Relaxed point defects in Sc2TiO5 (Cmc21)

Each is one defect in a periodic cell, named by the atoms that it adds and removes. Nearby atoms may have rearranged, and its site needn't be the most stable one. Unless it was free, the lattice is the bulk crystal's, which may come from another functional.

One interstitial Ti atom (O50Sc20Ti11, charge +4), loosely relaxed in HSE06:
81
Lattice="0 -10.1408 0 0 0 10.2424 -9.6099 -5.0704 0" pbc="T T T"
Sc -9.6 -13.829 0.034
O -9.569 -8.069 0.022
O -5.8 -8.069 0.023
Sc -5.771 -3.688 0.034
Ti -7.683 -11.533 1.225
Ti -3.839 -11.485 1.239
Ti -5.698 -6.524 1.228
Ti -1.918 -6.414 1.239
Ti -0.06 -1.454 1.227
O -9.601 -12.052 1.357
O -5.769 -12.052 1.358
O -3.835 -6.929 1.36
O -1.925 -1.859 1.359
O -7.685 -6.827 1.608
O -7.685 -9.804 1.813
O -3.819 -9.771 1.843
O -1.941 -4.7 1.843
O -9.207 -14.864 1.951
O -6.165 -4.723 1.953
O -7.685 -12.431 3.126
O -5.713 -7.441 3.092
O -1.916 -7.38 3.119
O -0.047 -2.371 3.092
O -3.844 -2.312 3.119
Sc -5.737 -13.154 3.177
Sc -7.687 -8.324 3.158
Sc -3.816 -8.211 3.2
Sc -0.024 -8.084 3.175
Sc -1.945 -3.14 3.2
Ti -7.686 -5.258 3.289
O -9.092 -14.751 4.423
O -6.276 -4.609 4.427
O -7.685 -6.71 4.524
O -3.852 -9.595 4.681
O -1.907 -4.525 4.681
O -7.684 -9.531 4.769
O -9.605 -12.271 5.098
O -5.767 -12.268 5.098
Sc -7.686 -11.544 5.12
Sc -3.844 -11.533 5.13
O -3.819 -7.094 5.083
Sc -5.697 -6.506 5.124
Sc -1.916 -6.463 5.13
O -1.942 -2.023 5.083
Sc -0.063 -1.434 5.122
Ti -3.834 -8.807 6.382
O -9.519 -8.179 6.442
O -5.85 -8.18 6.444
Ti -1.934 -3.736 6.382
Ti -9.588 -13.783 6.486
O -7.685 -13.291 6.53
Ti -7.687 -8.891 6.53
O -1.913 -8.293 6.479
Ti -5.789 -3.644 6.482
O -3.849 -3.222 6.477
O -5.73 -5.407 6.893
O -0.03 -0.336 6.892
O -7.69 -10.568 7.044
O -3.879 -10.514 6.994
O -1.887 -5.444 6.994
O -5.757 -12.955 8.219
O -0.004 -7.885 8.219
O -3.879 -7.819 8.233
O -1.882 -2.748 8.231
Sc -3.807 -12.109 8.332
O -7.685 -7.801 8.277
Sc -5.756 -6.972 8.316
Sc -1.955 -7.039 8.332
Sc -0.004 -1.901 8.314
Sc -7.684 -12.147 8.361
O -7.682 -10.708 9.764
O -3.884 -10.701 9.776
O -5.643 -5.611 9.831
O -1.873 -5.63 9.776
O -0.116 -0.542 9.83
O -7.685 -13.188 10.175
Sc -7.685 -8.807 10.202
Sc -3.836 -8.768 10.224
O -1.918 -8.13 10.205
Sc -1.925 -3.697 10.223
O -3.843 -3.061 10.205

One interstitial Ti atom (O50Sc20Ti11, charge +3, atomic moments summing to 0.9 μB), loosely relaxed in HSE06:
81
Lattice="0 -10.1408 0 0 0 10.2424 -9.6099 -5.0704 0" pbc="T T T"
Sc -9.609 -13.836 0.021
O -9.572 -8.088 0.018
O -5.798 -8.087 0.018
Sc -5.761 -3.695 0.021
Ti -7.683 -11.546 1.234
Ti -3.832 -11.485 1.233
Ti -5.708 -6.516 1.24
Ti -1.925 -6.414 1.232
Ti -0.049 -1.447 1.24
O -3.834 -6.935 1.345
O -1.926 -1.863 1.346
O -9.606 -12.05 1.37
O -5.765 -12.05 1.37
O -7.685 -6.81 1.566
O -7.685 -9.818 1.838
O -3.806 -9.771 1.837
O -1.955 -4.7 1.836
O -9.32 -14.865 1.951
O -6.051 -4.725 1.95
O -7.686 -12.572 3.128
O -5.713 -7.472 3.075
O -1.946 -7.356 3.12
O -0.048 -2.403 3.074
O -3.816 -2.29 3.12
Sc -7.686 -8.275 3.176
Sc -3.827 -8.213 3.199
Sc -0.076 -8.085 3.204
Ti -7.687 -5.127 3.219
Sc -1.935 -3.142 3.2
Sc -5.687 -3.016 3.204
O -9.257 -14.69 4.543
O -6.107 -4.55 4.545
O -7.685 -6.682 4.559
O -3.823 -9.594 4.678
O -1.939 -4.523 4.679
O -7.684 -9.527 4.765
O -5.758 -12.196 5.083
Sc -7.685 -11.538 5.112
Sc -3.825 -11.525 5.137
O -3.836 -7.102 5.088
O -0.005 -7.126 5.083
Sc -5.727 -6.483 5.117
Sc -1.937 -6.455 5.136
O -1.925 -2.03 5.087
Sc -0.034 -1.413 5.116
Ti -9.588 -13.825 6.41
Ti -3.837 -8.795 6.376
Ti -5.788 -3.686 6.409
Ti -1.93 -3.723 6.377
O -7.684 -13.294 6.498
Ti -7.687 -8.892 6.528
O -1.91 -8.287 6.467
O -9.524 -8.197 6.452
O -5.846 -8.198 6.454
O -3.85 -3.215 6.467
O -5.738 -5.424 6.931
O -0.025 -0.353 6.93
O -7.689 -10.574 7.042
O -3.876 -10.507 6.996
O -1.889 -5.436 6.995
O -9.607 -12.965 8.217
O -5.762 -12.963 8.218
O -3.868 -7.818 8.231
O -1.893 -2.747 8.231
Sc -7.684 -12.175 8.348
Sc -3.832 -12.118 8.32
O -7.685 -7.825 8.283
Sc -5.758 -6.991 8.318
Sc -1.928 -7.049 8.319
Sc -0.001 -1.92 8.317
O -7.683 -10.729 9.775
O -3.889 -10.702 9.77
O -5.67 -5.624 9.824
O -1.866 -5.631 9.768
O -0.086 -0.554 9.825
O -7.685 -13.207 10.193
Sc -7.685 -8.821 10.217
Sc -3.837 -8.765 10.219
O -1.918 -8.131 10.198
Sc -1.924 -3.695 10.218
O -3.842 -3.061 10.2

One interstitial Ti atom (O50Sc20Ti11, charge +2, atomic moments summing to 1.8 μB), loosely relaxed in HSE06:
81
Lattice="0 -10.1408 0 0 0 10.2424 -9.6099 -5.0704 0" pbc="T T T"
Sc -9.606 -13.833 0.017
Sc -5.765 -3.691 0.017
Ti -7.683 -11.509 1.242
Ti -3.834 -11.493 1.237
Ti -5.72 -6.503 1.237
Ti -1.922 -6.419 1.236
Ti -0.035 -1.432 1.242
O -9.605 -12.036 1.361
O -5.766 -12.037 1.36
O -3.825 -6.949 1.351
O -1.935 -1.878 1.355
O -7.682 -6.85 1.485
O -7.684 -9.784 1.836
O -3.812 -9.777 1.841
O -1.949 -4.705 1.841
O -9.367 -14.848 1.934
O -6.007 -4.712 1.933
O -7.686 -12.419 3.131
O -5.718 -7.465 3.085
O -1.928 -7.371 3.123
Ti -7.69 -5.203 3.132
O -0.04 -2.4 3.088
O -3.835 -2.305 3.124
Sc -7.684 -8.25 3.201
Sc -3.822 -8.21 3.198
Sc -0.035 -8.09 3.206
Sc -1.94 -3.138 3.199
Sc -5.728 -3.023 3.206
O -9.318 -14.691 4.568
O -6.05 -4.549 4.569
O -3.83 -9.601 4.675
O -7.685 -6.797 4.708
O -1.936 -4.529 4.677
O -7.682 -9.542 4.751
O -9.609 -12.186 5.091
O -5.764 -12.187 5.091
Sc -7.685 -11.526 5.12
Sc -3.832 -11.535 5.13
O -3.831 -7.111 5.085
Sc -5.732 -6.484 5.128
Sc -1.93 -6.463 5.13
O -1.931 -2.038 5.084
Sc -0.028 -1.415 5.129
Ti -9.585 -13.843 6.386
Ti -3.832 -8.802 6.375
Ti -5.79 -3.703 6.385
Ti -1.934 -3.73 6.376
O -7.685 -13.304 6.499
Ti -7.688 -8.866 6.498
O -1.91 -8.29 6.466
O -9.548 -8.216 6.469
O -5.823 -8.217 6.469
O -3.852 -3.217 6.467
O -5.732 -5.428 6.948
O -0.03 -0.357 6.948
O -7.687 -10.543 7.044
O -3.866 -10.515 6.992
O -1.898 -5.444 6.992
O -9.605 -12.948 8.22
O -5.766 -12.947 8.222
O -3.853 -7.826 8.229
O -1.907 -2.753 8.231
Sc -3.841 -12.123 8.32
O -7.684 -7.807 8.272
Sc -1.92 -7.052 8.319
Sc -5.751 -7.003 8.322
Sc -0.006 -1.932 8.324
Sc -7.685 -12.155 8.35
O -7.682 -10.702 9.774
O -3.87 -10.705 9.773
O -5.696 -5.621 9.813
O -1.886 -5.634 9.771
O -0.056 -0.551 9.813
O -7.686 -13.196 10.194
Sc -7.686 -8.785 10.226
Sc -3.832 -8.765 10.222
O -9.592 -8.099 10.23
O -5.778 -8.097 10.231
O -1.914 -8.133 10.195
Sc -1.929 -3.695 10.223
O -3.847 -3.064 10.196

One interstitial Ti atom (O50Sc20Ti11, charge +1, atomic moments summing to 0.9 μB), relaxed in HSE06:
81
Lattice="0 -10.1408 0 0 0 10.2424 -9.6099 -5.0704 0" pbc="T T T"
Ti -7.692 -5.14 0.727
O -9.604 -12.035 1.328
O -5.786 -12.033 1.329
Ti -7.694 -11.479 1.303
Ti -3.858 -11.465 1.264
Ti -5.718 -6.605 1.337
Ti -1.92 -6.393 1.268
Ti -0.065 -1.531 1.342
O -7.696 -7.028 1.417
O -3.75 -6.952 1.375
O -2.031 -1.888 1.377
O -9.343 -14.793 1.833
O -6.041 -4.649 1.832
O -7.696 -9.773 1.871
O -3.851 -9.749 1.863
O -1.93 -4.678 1.865
O -7.695 -12.417 3.129
O -1.885 -7.385 3.135
O -3.894 -2.315 3.135
Sc -9.594 -13.247 3.195
Sc -3.794 -8.181 3.222
O -5.741 -7.431 3.166
Sc -5.796 -3.106 3.194
Sc -1.988 -3.111 3.224
O -0.04 -2.36 3.17
Sc -7.696 -8.202 3.26
O -7.695 -9.6 4.689
O -3.848 -9.579 4.675
O -0.033 -9.589 4.659
O -5.749 -4.518 4.658
O -1.933 -4.508 4.677
O -9.608 -12.17 5.094
O -5.782 -12.171 5.095
Sc -7.694 -11.536 5.146
Sc -3.866 -11.516 5.122
O -7.694 -7.089 5.08
O -3.833 -7.084 5.087
Sc -5.758 -6.458 5.132
Sc -1.913 -6.445 5.123
O -1.947 -2.013 5.089
Sc -0.02 -1.389 5.133
Ti -7.697 -8.784 6.391
Ti -3.856 -8.76 6.376
Ti -0.024 -8.773 6.359
Ti -5.761 -3.704 6.358
Ti -1.928 -3.689 6.378
O -7.694 -13.334 6.497
O -9.606 -8.237 6.494
O -5.782 -8.237 6.493
O -1.934 -8.242 6.496
O -3.845 -3.172 6.496
O -7.695 -10.508 7.008
O -3.852 -10.48 6.985
O -5.746 -5.424 6.981
O -1.93 -5.409 6.986
O -0.033 -0.352 6.982
O -5.756 -12.846 8.236
O -3.878 -7.768 8.24
O -0.022 -7.775 8.236
O -1.901 -2.697 8.241
Sc -7.693 -12.11 8.297
Sc -3.818 -12.058 8.297
O -7.694 -7.848 8.258
Sc -9.589 -6.991 8.314
Sc -5.797 -6.992 8.312
Sc -1.96 -6.987 8.299
O -9.275 -5.553 9.748
O -6.106 -5.556 9.749
O -7.693 -10.748 9.808
O -3.865 -10.679 9.785
O -1.906 -5.608 9.786
O -7.692 -13.342 10.198
Sc -7.695 -8.796 10.215
Sc -3.855 -8.749 10.221
Sc -0.104 -8.668 10.163
O -5.772 -8.093 10.214
O -1.969 -8.113 10.156
Sc -1.924 -3.679 10.223
Sc -5.671 -3.598 10.163
O -3.809 -3.04 10.156
O -0.007 -3.018 10.216

One interstitial Ti atom (O50Sc20Ti11, atomic moments summing to 1.8 μB), loosely relaxed in HSE06:
81
Lattice="0 -10.1408 0 0 0 10.2424 -9.6099 -5.0704 0" pbc="T T T"
Sc -9.6 -13.852 0.037
Ti -7.682 -11.499 1.235
Ti -3.827 -11.514 1.239
Ti -1.932 -6.425 1.239
Ti -0.037 -1.449 1.237
Ti -5.74 -6.485 1.253
O -9.609 -11.994 1.359
O -5.775 -12.034 1.362
O -3.816 -6.963 1.363
O -2.003 -1.929 1.366
O -7.629 -6.876 1.495
O -7.68 -9.775 1.841
O -1.954 -4.712 1.849
O -9.309 -14.757 1.927
O -3.802 -9.787 1.851
O -5.992 -4.685 1.894
O -7.69 -12.38 3.133
O -5.703 -7.503 3.099
O -1.925 -7.376 3.123
Ti -7.671 -5.197 3.135
O -0.043 -2.418 3.103
O -3.853 -2.32 3.145
Sc -5.75 -13.169 3.223
Sc -7.683 -8.236 3.197
Sc -3.815 -8.223 3.2
Sc -0.017 -8.082 3.187
Sc -1.945 -3.138 3.2
O -6.082 -4.603 4.479
O -9.32 -14.688 4.561
O -7.689 -9.551 4.739
O -3.802 -9.618 4.674
O -7.682 -6.837 4.749
O -1.948 -4.528 4.672
O -5.777 -12.171 5.094
Sc -3.841 -11.556 5.142
Sc -7.695 -11.528 5.133
O -3.826 -7.124 5.081
O -0.019 -7.101 5.079
Sc -5.73 -6.482 5.125
Sc -1.936 -6.454 5.139
O -1.922 -2.027 5.07
Sc -0.02 -1.414 5.121
Ti -9.559 -13.833 6.384
Ti -3.82 -8.801 6.373
Ti -5.805 -3.723 6.413
Ti -1.953 -3.709 6.385
O -7.761 -13.266 6.501
Ti -7.687 -8.849 6.479
O -5.808 -8.261 6.461
O -1.919 -8.28 6.47
O -9.545 -8.207 6.465
O -3.774 -3.18 6.488
O -5.729 -5.519 6.936
O -0.031 -0.359 6.935
O -7.708 -10.524 7.042
O -3.859 -10.515 6.996
O -1.901 -5.445 6.998
O -0.017 -7.86 8.238
O -3.841 -7.843 8.235
O -1.898 -2.743 8.243
O -5.775 -12.878 8.276
Sc -3.848 -12.125 8.323
O -7.671 -7.807 8.26
Sc -1.921 -7.052 8.322
Sc -9.606 -7.003 8.334
Sc -5.741 -7.012 8.311
Sc -7.697 -12.14 8.351
O -7.675 -10.681 9.771
O -3.858 -10.704 9.776
O -5.699 -5.621 9.797
O -1.918 -5.635 9.772
O -0.014 -0.536 9.768
O -7.697 -13.169 10.196
Sc -7.688 -8.761 10.239
Sc -3.835 -8.77 10.239
O -9.6 -8.15 10.174
O -5.766 -8.11 10.222
O -1.913 -8.138 10.209
Sc -5.777 -3.683 10.233
Sc -1.926 -3.691 10.226
O -3.856 -3.078 10.188

Sc in place of one Ti atom (O50Sc21Ti9, charge +3), loosely relaxed in r2SCAN:
80
Lattice="0 -10.1408 0 0 0 10.2424 -9.6099 -5.0704 0" pbc="T T T"
Sc -7.627 -8.752 0.012
Sc -3.814 -8.758 0.008
Sc -5.759 -3.68 0.018
Sc -1.931 -3.666 0.044
O -3.836 -3.031 0.003
Ti -9.567 -6.418 1.207
Ti -7.667 -11.496 1.276
Ti -3.843 -11.494 1.256
O -7.653 -6.947 1.342
Ti -1.893 -6.455 1.28
Ti -5.719 -6.425 1.26
O -1.882 -1.853 1.329
O -9.595 -12.029 1.371
O -5.758 -12.013 1.375
O -3.813 -6.955 1.381
O -9.606 -14.846 1.803
O -7.638 -9.761 1.876
O -3.844 -9.759 1.872
O -5.784 -4.707 1.88
O -1.911 -4.704 1.894
O -9.576 -7.401 3.045
O -7.703 -12.464 3.132
O -5.7 -7.396 3.149
O -1.895 -7.397 3.105
Sc -1.925 -3.074 3.113
O -3.826 -2.311 3.103
Sc -9.581 -13.318 3.199
Sc -7.616 -8.182 3.177
Sc -3.8 -8.212 3.209
Sc -5.764 -3.114 3.198
O -9.405 -14.765 4.642
O -7.781 -9.56 4.657
O -3.715 -9.619 4.699
O -5.601 -4.514 4.671
O -1.87 -4.363 4.654
Sc -9.56 -6.531 4.896
Sc -1.919 -6.286 4.942
O -5.771 -12.143 5.023
Sc -3.868 -11.564 5.099
Sc -7.682 -11.491 5.093
O -7.643 -7.058 5.073
O -0.071 -7.103 5.105
Sc -5.693 -6.445 5.107
O -1.904 -1.971 5.097
O -3.718 -7.169 5.206
Sc -9.427 -13.735 6.357
Ti -4.069 -8.873 6.443
Ti -7.742 -8.753 6.376
Ti -5.702 -3.718 6.402
O -7.529 -13.257 6.503
O -5.824 -8.263 6.468
Ti -1.913 -3.679 6.45
O -3.797 -3.175 6.494
O -0.003 -3.021 6.497
O -1.919 -9.118 6.711
O -1.298 -10.281 6.932
O -1.874 -5.469 6.907
O -4.184 -10.587 6.986
O -7.75 -10.475 6.981
O -5.772 -5.454 6.985
O -3.77 -7.84 8.142
O -7.675 -7.789 8.248
O -0.007 -7.737 8.249
O -5.722 -12.918 8.281
Sc -7.623 -12.049 8.337
Sc -5.745 -7.005 8.339
O -1.918 -2.81 8.274
Sc -3.852 -12.11 8.358
Sc -9.607 -7.153 8.422
Sc -1.901 -6.916 8.392
O -9.548 -5.577 9.64
O -7.648 -10.673 9.796
O -3.773 -10.68 9.777
O -5.685 -5.613 9.786
O -1.923 -5.581 9.803
Sc -9.589 -13.776 10.209
O -7.674 -13.166 10.2
O -9.585 -8.121 10.194
O -5.718 -8.11 10.172
O -1.91 -8.077 10.198

Sc in place of one Ti atom (O50Sc21Ti9, atomic moments summing to 0.9 μB), loosely relaxed in r2SCAN:
80
Lattice="0 -10.1408 0 0 0 10.2424 -9.6099 -5.0704 0" pbc="T T T"
Sc -7.677 -8.755 -0.001
Sc -3.851 -8.752 0.003
Sc -5.755 -3.681 0.003
Sc -1.93 -3.685 -0.001
Ti -9.601 -6.487 1.244
O -9.607 -12.008 1.345
Ti -7.661 -11.499 1.255
Ti -3.829 -11.498 1.26
Ti -5.767 -6.427 1.26
Ti -1.937 -6.43 1.255
O -5.751 -12.01 1.361
O -7.693 -6.954 1.361
O -3.853 -6.94 1.36
O -1.91 -1.884 1.361
O -9.604 -14.852 1.891
O -7.686 -9.768 1.866
O -3.845 -9.766 1.872
O -5.759 -4.694 1.872
O -1.919 -4.7 1.866
O -7.675 -12.454 3.1
O -9.609 -7.414 3.099
O -5.774 -7.391 3.109
O -1.932 -7.386 3.101
O -3.834 -2.322 3.109
Sc -9.607 -13.185 3.162
Sc -7.677 -8.191 3.2
Sc -3.856 -8.173 3.2
Sc -5.753 -3.104 3.2
Sc -1.931 -3.121 3.198
O -9.604 -14.758 4.464
O -7.676 -9.608 4.653
O -3.849 -9.585 4.657
O -5.766 -4.515 4.658
O -1.934 -4.539 4.652
O -9.608 -12.18 5.015
O -3.867 -7.074 5.049
O -5.741 -12.145 5.05
Sc -7.663 -11.541 5.114
Sc -3.831 -11.518 5.117
O -7.686 -7.12 5.07
Sc -1.945 -6.472 5.114
Sc -5.778 -6.447 5.118
O -1.922 -2.051 5.07
Sc 0.001 -1.473 5.12
Ti -7.675 -8.795 6.377
Ti -3.856 -8.776 6.381
Sc 0.001 -8.735 6.442
Ti -5.756 -3.705 6.382
Ti -1.936 -3.726 6.375
O -7.597 -13.277 6.5
O -5.773 -8.251 6.485
O -2.011 -8.208 6.499
O -3.835 -3.182 6.485
O 0.001 -3.247 6.483
O -0.003 -0.5 6.935
O -7.676 -10.524 6.985
O -3.841 -10.515 6.989
O -1.932 -5.455 6.985
O -5.768 -5.444 6.99
O -7.692 -7.844 8.246
O -1.914 -2.774 8.246
O -5.731 -12.888 8.271
O -9.607 -12.836 8.312
Sc -7.644 -12.094 8.331
Sc -3.824 -12.098 8.325
O -3.874 -7.818 8.271
Sc -9.609 -7.056 8.304
Sc -5.781 -7.028 8.325
Sc -1.961 -7.024 8.331
O -7.65 -10.682 9.78
O -3.82 -10.685 9.782
O -9.605 -5.602 9.787
O -5.781 -5.615 9.782
O -1.951 -5.613 9.78
Sc -9.607 -13.793 10.238
O -7.678 -13.188 10.217
O -9.608 -8.116 10.223
O -5.771 -8.115 10.217
O -1.927 -8.119 10.217
O -3.836 -3.045 10.217

Sc in place of one Ti atom (O50Sc21Ti9, charge +2, atomic moments summing to 0.9 μB), loosely relaxed in r2SCAN:
80
Lattice="0 -10.1408 0 0 0 10.2424 -9.6099 -5.0704 0" pbc="T T T"
Sc -7.618 -8.751 0.017
Sc -5.756 -3.68 0.011
Sc -1.935 -3.677 0.048
O -3.834 -3.036 0.003
Ti -3.838 -11.497 1.249
Ti -9.566 -6.425 1.206
Ti -7.668 -11.5 1.268
O -7.648 -6.946 1.343
Ti -1.894 -6.452 1.287
Ti -5.71 -6.419 1.259
O -1.88 -1.86 1.335
O -9.592 -12.035 1.37
O -5.758 -12.012 1.369
O -3.811 -6.957 1.381
O -9.599 -14.849 1.813
O -7.638 -9.764 1.879
O -3.831 -9.759 1.862
O -5.768 -4.704 1.878
O -1.903 -4.711 1.894
O -9.574 -7.411 3.044
O -7.693 -12.47 3.135
O -5.703 -7.393 3.146
O -1.891 -7.417 3.113
Sc -1.933 -3.08 3.143
O -3.83 -2.308 3.091
Sc -9.574 -13.318 3.204
Sc -7.613 -8.179 3.174
Sc -3.807 -8.219 3.212
Sc -5.755 -3.109 3.197
O -1.893 -4.435 4.632
O -9.447 -14.756 4.67
O -7.765 -9.557 4.656
O -3.839 -9.612 4.687
O -5.608 -4.523 4.661
Sc -9.584 -6.535 4.885
O -5.756 -12.152 5.03
Sc -1.918 -6.322 4.969
Sc -7.655 -11.489 5.09
Sc -3.848 -11.549 5.093
O -7.651 -7.054 5.062
O -0.042 -7.089 5.098
Sc -5.703 -6.448 5.111
O -1.909 -1.987 5.056
O -3.735 -7.169 5.207
Sc -9.422 -13.705 6.364
Ti -4.084 -8.877 6.42
Ti -7.747 -8.748 6.373
Ti -5.696 -3.712 6.379
Ti -1.918 -3.678 6.389
O -7.523 -13.249 6.503
O -5.839 -8.258 6.479
O -3.793 -3.18 6.481
O -0.005 -3.012 6.486
O -1.932 -9.017 6.722
O -1.863 -5.471 6.911
O -4.141 -10.585 6.995
O -7.737 -10.472 6.98
O -1.301 -10.161 7.039
O -5.779 -5.449 6.984
O -3.785 -7.823 8.146
O -5.712 -12.915 8.278
O -9.603 -12.79 8.26
Sc -7.614 -12.053 8.344
O -7.683 -7.798 8.255
Sc -5.749 -7.007 8.336
O -1.914 -2.828 8.265
Sc -3.834 -12.122 8.351
Sc -1.903 -6.92 8.394
Sc -0.007 -2.098 8.434
O -9.551 -5.596 9.656
O -7.639 -10.67 9.796
O -3.773 -10.685 9.768
O -5.686 -5.614 9.783
O -1.934 -5.589 9.802
Sc -9.588 -13.789 10.207
O -7.671 -13.173 10.196
Sc -3.805 -8.76 10.241
O -9.583 -8.14 10.201
O -5.712 -8.114 10.173
O -1.904 -8.087 10.195

Sc in place of one Ti atom (O100Sc41Ti19, charge +1), relaxed in r2SCAN:
160
Lattice="-5.7659 5.0704 10.2424 -7.6879 0 -10.2424 -3.8439 -10.1408 10.2424" pbc="T T T"
O -7.685 0.331 -8.243
O -9.669 -2.102 -5.198
Sc -7.698 -1.805 -5.243
O -7.67 0.183 -5.117
Ti -9.687 -3.761 -3.865
O -7.695 -3.272 -3.759
O -7.679 -0.367 -3.681
Sc -7.681 1.665 -3.699
O -9.711 1.983 -3.705
O -3.849 -0.373 -3.256
O -9.659 -5.479 -3.243
O -9.62 -2.753 -2.031
O -5.765 -2.747 -2.032
O -11.581 2.326 -1.961
Sc -9.611 -7.066 -1.91
Sc -11.551 -1.961 -1.936
Sc -7.693 -2.025 -1.938
Sc -3.838 -1.953 -1.926
O -7.695 -0.507 -0.595
O -9.611 -5.63 -0.467
O -11.556 -0.554 -0.482
O -3.827 -0.541 -0.47
O -11.529 -3.059 -0.057
O -7.69 -3.035 -0.124
O -3.851 -3.047 -0.053
Sc -11.522 -8.761 0.033
O -9.609 -8.119 -0.005
Sc -9.618 -3.69 -0.023
Sc -5.759 -3.686 -0.021
Sc -11.544 1.38 -0.008
Sc -7.684 1.438 -0.008
Sc -3.824 1.39 0.012
O -9.627 2.035 -0.024
O -5.743 2.035 -0.018
Ti -11.527 -1.384 1.23
Ti -3.856 -1.356 1.245
Ti -7.693 -1.339 1.194
Ti -9.571 -6.424 1.257
O -9.596 -1.886 1.31
O -5.791 -1.867 1.31
Ti -13.463 3.669 1.277
Ti -9.614 3.719 1.275
O -11.517 -6.963 1.411
O -7.675 -6.934 1.365
O -1.938 -1.888 1.375
O -11.542 3.184 1.388
O -7.685 3.212 1.351
O -11.486 0.344 1.848
O -7.694 0.376 1.819
O -9.58 -4.687 1.853
O -5.773 -4.682 1.851
O -3.855 0.37 1.875
Sc -11.519 -8.118 3.138
O -9.587 -7.399 3.12
O -11.518 -2.326 3.1
O -7.694 -2.28 3.075
O -3.888 -2.32 3.092
O -13.467 2.57 3.068
O -9.588 2.747 3.105
O -5.77 2.754 3.113
Sc -7.655 -8.17 3.208
Sc -2.015 -3.176 3.159
Sc -13.444 -3.107 3.194
Sc -9.597 -3.098 3.183
Sc -5.795 -3.098 3.183
Sc -11.463 1.892 3.162
Sc -7.677 1.965 3.19
Sc -3.853 1.962 3.204
O -9.603 -4.519 4.64
O -5.783 -4.516 4.645
O -7.679 0.553 4.64
O -7.696 -9.579 4.667
O -1.951 -4.565 4.652
O -13.457 -4.524 4.651
O -11.519 0.506 4.65
O -3.841 0.558 4.662
O -11.522 -7.126 5.001
O -11.49 2.966 5.046
O -7.652 -7.073 5.057
Sc -13.487 -6.453 5.111
Sc -9.56 -6.447 5.11
Sc -5.741 -6.449 5.119
O -13.445 -2.032 5.081
O -9.598 -2.027 5.065
O -5.775 -2.02 5.069
Sc -11.521 -1.421 5.114
Sc -7.687 -1.38 5.105
Sc -3.864 -1.379 5.109
O -7.695 3.048 5.071
Sc -9.607 3.694 5.115
Ti -7.668 -8.765 6.39
Ti -13.451 -3.71 6.376
Ti -9.608 -3.707 6.368
Ti -5.792 -3.721 6.371
Ti -11.469 1.314 6.376
Ti -7.674 1.355 6.37
Ti -3.856 1.374 6.386
O -5.749 -8.251 6.49
O -9.497 -8.151 6.54
O -15.374 -3.207 6.489
O -11.527 -3.201 6.481
O -7.691 -3.191 6.473
O -3.871 -3.208 6.483
O -9.593 1.863 6.487
O -5.773 1.89 6.487
O -13.443 -5.435 6.989
O -9.596 -5.431 6.984
O -5.763 -5.449 6.993
O -11.48 -0.404 6.99
O -7.675 -0.377 6.976
O -3.838 -0.374 6.982
O -13.453 -2.76 8.25
O -9.606 -2.76 8.242
O -5.774 -2.758 8.236
O -7.692 2.317 8.242
O -3.831 -7.863 8.276
O -7.629 -7.82 8.289
Sc -5.73 -7.04 8.335
Sc -11.526 -1.985 8.326
Sc -7.688 -1.967 8.31
Sc -5.788 3.114 8.34
O -11.526 -7.63 8.378
Sc -13.533 -6.976 8.37
Sc -9.518 -6.976 8.372
O -13.535 -5.588 9.807
O -9.536 -5.589 9.807
O -5.742 -5.626 9.786
O -11.524 -0.551 9.768
O -7.671 -0.556 9.761
O -5.775 4.519 9.833
O -5.74 -8.121 10.248
Sc -5.765 -3.686 10.232
O -11.527 -3.046 10.212
O -7.681 -3.048 10.203
Sc -7.701 1.375 10.225
O -5.782 2.019 10.226
Sc -13.449 -3.666 10.264
Sc -9.603 -3.665 10.255
Ti -9.601 -6.418 11.521
Ti -5.781 -6.427 11.507
Ti -11.513 -1.353 11.496
Ti -7.681 -1.383 11.479
O -7.676 -6.936 11.62
O -9.601 -1.878 11.599
O -5.757 -1.886 11.592
O -13.429 -4.69 12.133
O -9.616 -4.687 12.131
O -5.762 -4.695 12.112
O -7.735 0.352 12.085
O -5.764 -7.41 13.367
O -11.51 -2.303 13.354
O -7.676 -2.325 13.354
Sc -9.6 -3.103 13.45
O -9.622 -4.524 14.909
O -7.709 -7.075 15.297
O -9.599 -2.033 15.327
Sc -9.624 -6.456 15.367
Sc -7.681 -1.421 15.363
Ti -9.61 -3.72 16.625
O -9.617 -5.452 17.247
